Relaxed structures from a DFT study of a vacancy of N next to interstitial H in Si3N4 (P63/m); on the N site with 3 Si at a mean 1.74 Å

They can include metastable forms, forms that only their symmetry keeps from distorting, and reference structures, such as a clean host or a free molecule. Many lattices were held, and may come from another functional. Learned potentials proposed many of the starting structures, and made any amorphous part.

A supercell with the defect (1 H, 95 N and 72 Si atoms, charge -3, net moment 1 μB), relaxed in HSE06:
168
Lattice="0 -13.173 0 11.4082 -6.5865 0 -3.8027 6.5865 11.6245" pbc="T T T"
Si 9.35 -8.189 0.61
N 8.633 -15.363 0.728
Si 5.402 -14.693 0.713
Si 10.031 -14.329 0.724
N 5.22 -12.966 0.722
N 8.947 -11.262 0.731
N 1.375 -11.211 0.726
Si -0.214 -10.507 0.725
Si 7.399 -10.498 0.727
N 0.008 -8.785 0.733
N 4.837 -8.753 0.726
Si 1.591 -8.081 0.723
Si 6.291 -7.764 0.727
N 1.396 -6.364 0.722
N 5.182 -4.623 0.724
Si 3.584 -3.909 0.718
N 3.825 -2.198 0.723
Si 2.397 -1.192 0.725
N 7.635 -8.813 0.764
N 9.01 -6.393 0.753
N 1.062 -2.213 0.758
Si 0.188 -2.653 2.143
N 10.389 -17.582 2.188
Si 7.821 -15.854 2.181
N 6.242 -15.133 2.167
N 2.42 -13.374 2.183
N 10.002 -13.385 2.183
Si 5.18 -12.014 2.172
Si 2.215 -11.662 2.175
Si 9.816 -11.649 2.172
N 3.801 -10.967 2.173
N 6.578 -11 2.187
Si 4.02 -9.251 2.169
N 2.433 -8.543 2.177
N 6.201 -6.796 2.181
Si 8.985 -5.453 2.176
Si 1.366 -5.418 2.171
Si 6.017 -5.072 2.175
N -0.01 -4.391 2.207
N 2.796 -4.432 2.18
N 7.604 -4.391 2.193
N 10.031 -8.542 2.273
N 8.628 -15.35 3.634
Si 5.39 -14.689 3.612
Si 10.028 -14.329 3.634
N 5.204 -12.962 3.624
N 1.376 -11.201 3.631
N 8.967 -11.221 3.637
Si -0.212 -10.5 3.634
Si 7.394 -10.493 3.631
N 0.004 -8.782 3.639
N 4.818 -8.752 3.63
Si 1.592 -8.099 3.629
Si 6.231 -7.738 3.633
N 1.405 -6.378 3.631
N 5.176 -4.62 3.632
Si 3.589 -3.913 3.625
N 1.021 -2.187 3.645
N 3.803 -2.198 3.618
Si 2.409 -1.164 3.623
N 7.599 -8.781 3.669
Si 9.197 -8.096 3.656
N 8.994 -6.368 3.659
N 6.226 -1.958 5.05
Si 5.179 -12.014 5.079
Si 2.211 -11.657 5.083
N 3.798 -10.969 5.071
N 6.583 -10.993 5.086
Si 4.014 -9.257 5.08
N 2.43 -8.549 5.084
N -1.404 -6.795 5.088
N 6.192 -6.788 5.088
Si 1.374 -5.426 5.081
Si 8.976 -5.422 5.098
Si -1.595 -5.07 5.085
Si 6.01 -5.061 5.09
N -0.006 -4.388 5.098
N 2.783 -4.417 5.081
N 7.597 -4.38 5.09
Si 0.203 -2.665 5.084
Si 7.809 -2.662 5.095
N -1.381 -1.961 5.125
N 2.388 -0.205 5.081
N -1.015 2.173 5.091
N 8.629 -15.356 6.533
N 5.191 -12.956 6.517
N 1.379 -11.204 6.538
N 8.977 -11.208 6.541
Si -0.211 -10.502 6.547
Si 7.393 -10.497 6.542
N 0.005 -8.786 6.537
N 4.824 -8.761 6.532
Si 1.591 -8.104 6.539
Si -1.389 -7.751 6.548
Si 6.228 -7.737 6.542
N 1.407 -6.38 6.533
N 5.164 -4.629 6.538
Si 3.588 -3.907 6.537
N 1.014 -2.172 6.544
N 3.794 -2.196 6.501
Si 5.392 -1.512 6.518
Si 2.422 -1.157 6.537
N 7.607 -8.78 6.552
Si 9.198 -8.094 6.563
N 9.005 -6.371 6.553
N 6.228 -1.954 7.901
Si 5.185 -12.04 7.999
N 3.803 -10.978 7.975
N 6.585 -10.993 7.987
Si 4.02 -9.27 7.988
N 2.441 -8.547 7.985
N -1.377 -6.789 7.988
N 6.195 -6.795 7.992
Si 1.376 -5.429 7.989
Si -1.589 -5.077 7.995
Si 6.012 -5.058 8.002
N -0.002 -4.383 7.995
N 2.775 -4.416 7.981
N 7.594 -4.387 7.975
Si 0.216 -2.665 8.004
Si 7.794 -2.65 8.034
N -1.371 -1.956 8.013
N 2.397 -0.211 7.989
Si -2.438 1.172 8.009
Si 2.216 1.512 7.997
N -1.005 2.156 7.992
Si 7.391 -10.506 9.45
N 0.024 -8.785 9.441
N 4.83 -8.776 9.438
N 7.613 -8.784 9.45
Si 1.601 -8.107 9.444
Si -1.404 -7.778 9.447
Si 6.228 -7.741 9.45
N 1.419 -6.38 9.44
N 5.145 -4.674 9.444
N -2.428 -4.626 9.445
Si 3.595 -3.911 9.442
N 1.034 -2.169 9.448
N 3.832 -2.227 9.407
Si 2.487 -1.179 9.443
N 5.207 0.194 9.421
N 1.38 1.964 9.447
N -2.74 4.375 9.418
Si -2.212 -1.493 9.462
N -2.408 0.224 9.458
Si -0.218 2.677 9.454
Si 5.546 -1.603 9.564
N 3.816 -10.999 10.897
N 6.579 -10.991 10.9
Si 4.03 -9.291 10.896
N 2.453 -8.552 10.891
N -1.367 -6.804 10.898
N 6.186 -6.806 10.899
Si 1.378 -5.428 10.893
Si -1.591 -5.094 10.898
Si 6.036 -5.05 10.899
N -0.005 -4.387 10.896
N 2.773 -4.412 10.896
N 7.56 -4.346 10.902
Si 0.223 -2.667 10.899
Si 7.388 -2.298 10.9
N -1.366 -1.957 10.905
H 7.303 -0.733 10.9
N 2.417 -0.222 10.898
Si 5.201 1.083 10.899
Si -2.492 1.24 10.902
Si 2.225 1.501 10.898
N -1.003 2.151 10.898
